Relaxed crystal structures

BaIrO5 (P-1), relaxed in r2SCAN+rVV10:
{"group": "P-1", "cell": {"a": 4.786, "b": 5.894, "c": 6.876, "alpha": 78.99, "beta": 83.26, "gamma": 90.07}, "sites": [["Ba", "2i", 0.1177, 0.2109, 0.1815], ["Ir", "2i", 0.4516, 0.6841, 0.3135], ["O", "2i", 0.1714, 0.7111, 0.1533], ["O", "2i", 0.2655, 0.8408, 0.4844], ["O", "2i", 0.279, 0.3965, 0.489], ["O", "2i", 0.3442, 0.0644, 0.8278], ["O", "2i", 0.3613, 0.5143, 0.8244]]}

Ba3Ir2O9 (R-3c), relaxed in r2SCAN+rVV10:
{"group": "R-3c", "cell": {"a": 9.99, "c": 13.879}, "sites": [["Ba", "18e", 0.664, 0, 0.25], ["Ir", "12c", 0, 0, 0.351], ["O", "18e", 0.149, 0, 0.25], ["O", "36f", 0.8358, -0.0014, 0.414]]}

Ba3IrO6 (P21/c), relaxed in r2SCAN+rVV10:
{"group": "P2_1/n", "cell": {"a": 6.205, "b": 6.149, "c": 8.713, "beta": 88.18}, "sites": [["Ir", "2a", 0, 0, 0], ["Ba", "2d", 0, 0, 0.5], ["Ba", "4e", 0.5112, 0.9683, 0.2536], ["O", "4e", 0.0858, 0.0216, 0.2108], ["O", "4e", 0.7592, 0.1902, 0.0465], ["O", "4e", 0.1801, 0.2488, 0.9486]]}

Ba3IrO6 (P21/c), relaxed in r2SCAN+rVV10:
{"group": "P2_1/c", "cell": {"a": 10.545, "b": 6.222, "c": 10.187, "beta": 107.96}, "sites": [["Ba", "4e", 0.0999, 0.0179, 0.3624], ["Ba", "4e", 0.3027, 0.5571, 0.2594], ["Ba", "4e", 0.3318, 0.0538, 0.1112], ["Ir", "2a", 0, 0, 0], ["Ir", "2d", 0.5, 0, 0.5], ["O", "4e", 0.1031, 0.2443, 0.1025], ["O", "4e", 0.1108, 0.5049, 0.3813], ["O", "4e", 0.1157, 0.6988, 0.6275], ["O", "4e", 0.3506, 0.6806, 0.0011], ["O", "4e", 0.369, 0.2107, 0.4007], ["O", "4e", 0.4985, 0.6317, 0.8264]]}

BaO (P63/mmc), relaxed in r2SCAN+rVV10:
{"group": "P6_3/mmc", "cell": {"a": 3.827, "c": 13.01}, "sites": [["Ba", "2a", 0, 0, 0], ["Ba", "2d", "1/3", "2/3", 0.75], ["O", "4f", "1/3", "2/3", 0.1239]]}

Ba4Ir6O19 (I23), relaxed in r2SCAN+rVV10:
{"group": "I23", "cell": {"a": 9.394}, "sites": [["Ba", "8c", 0.1548, 0.1548, 0.1548], ["Ir", "12e", 0.3397, 0.5, 0], ["O", "12d", 0.3632, 0, 0], ["O", "24f", 0.3454, 0.2952, 0.989], ["O", "2a", 0, 0, 0]]}

BaO (P-6m2), relaxed in r2SCAN+rVV10:
{"group": "P-6m2", "cell": {"a": 3.712, "c": 3.385}, "sites": [["Ba", "1a", 0, 0, 0], ["O", "1d", "1/3", "2/3", 0.5]]}

BaO (P4/nmm), relaxed in r2SCAN+rVV10:
{"group": "P4/nmm", "origin": 1, "cell": {"a": 4.645, "c": 3.665}, "sites": [["Ba", "2c", 0, 0.5, 0.3063], ["O", "2a", 0, 0, 0]]}
